Relaxed structures: I4/mcm Hf2Si(101) on P63mc AlN(10-10)

3 cells of Hf2Si(101) on 5 of AlN(10-10), with [10-1] along [2-423]; the film is strained by −0.9% and −4.8% in the plane and +1.3% along its normal. The learned potential PET-MAD placed the film on the substrate, for up to three pairs of terminations. DFT then relaxed up to 6 Å on each side of the interface, with the rest of the substrate held and the rest of the film rigid, and the same atoms of each slab alone.

The interface (70 Al, 36 Hf, 70 N and 18 Si atoms), relaxed in r2SCAN+rVV10:
194
Lattice="-6.2031 4.9718 0 -3.1016 -9.9436 0 0 0 43.2" pbc="T T F"
N -6.205 -6.856 6.818
N -3.103 -6.856 6.818
N -6.205 -1.884 6.818
N -3.103 -1.884 6.818
N -6.205 3.088 6.818
Al -6.206 -5.106 7.014
Al -3.104 -5.106 7.014
Al -6.206 -0.134 7.014
Al -3.104 -0.134 7.014
Al -6.206 4.838 7.014
Al -4.653 -7.439 7.584
N -7.757 -4.367 7.647
N -4.655 -4.367 7.647
N -1.553 -4.367 7.647
Al -7.755 -2.468 7.584
Al -4.653 -2.468 7.584
Al -1.552 -2.468 7.584
N -4.655 0.605 7.647
N -1.553 0.605 7.647
Al -4.653 2.504 7.584
N -4.654 -6.879 9.457
Al -7.755 -4.994 9.493
Al -4.654 -4.994 9.493
N -7.755 -1.907 9.457
N -4.654 -1.907 9.457
N -1.552 -1.907 9.457
Al -7.755 -0.022 9.493
Al -4.654 -0.022 9.493
Al -1.552 -0.023 9.493
N -4.654 3.065 9.457
N -3.103 -9.357 10.344
Al -6.204 -7.454 10.34
Al -3.103 -7.454 10.34
N -6.205 -4.386 10.344
N -3.103 -4.386 10.344
Al -6.204 -2.482 10.34
Al -3.103 -2.482 10.34
N -6.205 0.586 10.344
N -3.103 0.586 10.344
Al -6.204 2.49 10.34
N -6.203 -6.878 12.138
N -3.102 -6.878 12.138
Al -6.203 -4.98 12.138
Al -3.102 -4.98 12.138
N -6.203 -1.906 12.138
N -3.102 -1.906 12.138
Al -6.203 -0.008 12.138
Al -3.102 -0.008 12.138
N -6.203 3.066 12.138
Al -6.203 4.963 12.138
Al -4.652 -7.466 13.034
N -7.754 -4.392 13.034
N -4.652 -4.392 13.034
N -1.551 -4.392 13.034
Al -7.754 -2.494 13.034
Al -4.652 -2.494 13.034
Al -1.551 -2.494 13.034
N -4.652 0.58 13.034
N -1.551 0.58 13.034
Al -4.652 2.478 13.034
N -4.652 -6.878 14.824
Al -7.754 -4.98 14.824
Al -4.652 -4.98 14.824
N -7.754 -1.906 14.824
N -4.652 -1.906 14.824
N -1.551 -1.906 14.824
Al -7.754 -0.008 14.824
Al -4.652 -0.008 14.824
Al -1.551 -0.008 14.824
N -4.652 3.066 14.824
N -3.102 -9.364 15.72
Al -3.102 -7.466 15.72
N -6.203 -4.392 15.72
N -3.102 -4.392 15.72
Al -6.203 -2.494 15.72
Al -3.102 -2.494 15.72
N -6.203 0.58 15.72
N -3.102 0.58 15.72
Al -6.203 2.478 15.72
Al -3.102 2.478 15.72
N -6.203 -6.878 17.51
N -3.102 -6.878 17.51
Al -6.203 -4.98 17.51
Al -3.102 -4.98 17.51
N -6.203 -1.906 17.51
N -3.102 -1.906 17.51
Al -6.203 -0.008 17.51
Al -3.102 -0.008 17.51
N -6.203 3.066 17.51
Al -6.203 4.963 17.51
Al -4.652 -7.466 18.406
N -7.754 -4.392 18.406
N -4.652 -4.392 18.406
N -1.551 -4.392 18.406
Al -7.754 -2.494 18.406
Al -4.652 -2.494 18.406
Al -1.551 -2.494 18.406
N -4.652 0.58 18.406
N -1.551 0.58 18.406
Al -4.652 2.478 18.406
N -4.654 -6.869 20.19
Al -7.768 -4.983 20.202
Al -4.643 -4.972 20.196
Al -1.555 -4.981 20.215
N -7.763 -1.907 20.184
N -4.634 -1.902 20.207
N -1.557 -1.908 20.192
Al -4.652 -0.004 20.194
Al -1.539 -0.01 20.198
N -4.653 3.066 20.2
N -3.104 -9.384 21.127
Al -3.108 -7.485 21.08
Al -6.197 -7.431 21.101
N -6.207 -4.381 21.072
N -3.108 -4.383 21.122
Al -6.208 -2.483 21.067
Al -3.084 -2.49 21.126
N -6.193 0.56 21.11
N -3.095 0.613 21.069
Al -6.213 2.456 21.076
N -3.126 -6.901 22.836
Al -3.091 0.053 22.831
N -6.239 3.013 22.845
N -6.19 -6.81 22.928
Al -3.151 -5.015 22.919
Al -6.181 -4.898 22.86
N -6.226 -1.927 22.853
N -3.05 -1.855 22.947
Al -6.162 -0.037 22.928
Al -0.028 -0.069 22.951
Al -4.668 -2.447 23.749
Al -4.682 2.461 23.733
Al -4.637 -7.486 23.824
N -1.555 -4.476 23.773
N -4.673 -4.314 23.832
Al -7.779 -2.567 23.79
N -4.588 0.597 23.829
N -1.571 0.578 23.833
N -7.764 -4.46 23.859
Al -1.498 -2.609 23.891
Hf -2.599 -0.539 25.532
Hf -6.715 -5.588 25.581
Hf -7.781 -0.486 25.646
Si -5.256 -1.578 26.041
Si -6.217 3.372 25.962
Hf -2.926 -8.909 26.098
Si -4.14 -6.571 26.075
Hf -4.105 -3.932 26.146
Hf -5.006 1.052 26.203
Hf -6.698 -3.2 27.636
Hf -1.532 -3.189 27.587
Hf -2.564 1.771 27.644
Si -1.243 -0.53 27.912
Si -5.383 -5.509 27.987
Si -6.424 -0.518 28.023
Hf -4.88 3.708 28.349
Hf -2.813 -6.253 28.396
Hf -3.845 -1.263 28.354
Hf -2.954 -8.784 29.663
Hf -3.99 -3.795 29.669
Hf -5.016 1.18 29.672
Si -6.582 -4.54 30.027
Si -7.613 0.442 30.023
Si -2.451 0.432 30.027
Hf -5.322 -6.858 30.41
Hf -6.356 -1.883 30.411
Hf -1.185 -1.877 30.393
Hf -2.86 -6.219 31.685
Hf -3.894 -1.247 31.685
Hf -4.928 3.725 31.685
Si -7.782 -3.559 32.092
Si -2.613 -3.559 32.092
Si -3.647 1.413 32.092
Hf -5.216 -4.31 32.449
Hf -6.25 0.662 32.449
Hf -1.081 0.662 32.449
Hf -5.368 -6.824 33.781
Hf -6.402 -1.852 33.781
Hf -1.233 -1.852 33.781
Si -2.794 -7.571 34.101
Si -3.828 -2.599 34.101
Si -4.862 2.373 34.101
Hf -7.72 -4.918 34.544
Hf -2.551 -4.918 34.544
Hf -3.585 0.054 34.544
Hf -5.198 -4.31 35.72
Hf -6.232 0.662 35.72
Hf -1.063 0.662 35.72
Si -4.026 -6.632 36.329
Si -5.06 -1.66 36.329
Si -6.094 3.312 36.329
Hf -7.634 -2.345 36.436
Hf -2.465 -2.345 36.436
Hf -3.499 2.627 36.436

The strained slab of I4/mcm Hf2Si(101) alone (36 Hf and 18 Si atoms), relaxed in r2SCAN+rVV10:
54
Lattice="-6.2031 4.9718 0 -3.1016 -9.9436 0 0 0 24" pbc="T T F"
Hf -6.765 -5.685 6.633
Hf -7.799 -0.715 6.633
Hf -2.63 -0.714 6.633
Si -4.181 -6.474 6.771
Si -5.214 -1.502 6.771
Si -6.248 3.47 6.771
Hf -2.987 -8.793 7.331
Hf -4.021 -3.821 7.33
Hf -5.055 1.151 7.33
Hf -6.663 -3.204 8.51
Hf -1.493 -3.204 8.51
Hf -2.528 1.768 8.51
Si -5.377 -5.521 8.948
Si -6.411 -0.549 8.948
Si -1.242 -0.549 8.948
Hf -2.81 -6.27 9.271
Hf -3.844 -1.298 9.271
Hf -4.878 3.674 9.271
Hf -2.972 -8.777 10.621
Hf -4.006 -3.805 10.621
Hf -5.04 1.167 10.621
Si -6.599 -4.556 10.957
Si -1.429 -4.556 10.957
Si -2.463 0.416 10.957
Hf -5.342 -6.867 11.36
Hf -6.376 -1.895 11.36
Hf -1.206 -1.895 11.36
Hf -2.874 -6.248 12.627
Hf -3.907 -1.276 12.627
Hf -4.941 3.696 12.627
Si -7.796 -3.588 13.034
Si -2.627 -3.588 13.034
Si -3.661 1.384 13.034
Hf -5.23 -4.339 13.39
Hf -6.264 0.632 13.39
Hf -1.094 0.633 13.39
Hf -5.382 -6.853 14.723
Hf -6.415 -1.881 14.723
Hf -1.246 -1.881 14.723
Si -2.808 -7.6 15.043
Si -3.842 -2.628 15.043
Si -4.875 2.344 15.043
Hf -7.734 -4.947 15.486
Hf -2.565 -4.947 15.486
Hf -3.599 0.025 15.486
Hf -5.212 -4.339 16.662
Hf -6.246 0.633 16.662
Hf -1.077 0.633 16.662
Si -4.04 -6.661 17.271
Si -5.073 -1.689 17.271
Si -6.107 3.283 17.271
Hf -7.648 -2.374 17.377
Hf -2.478 -2.374 17.377
Hf -3.512 2.597 17.377
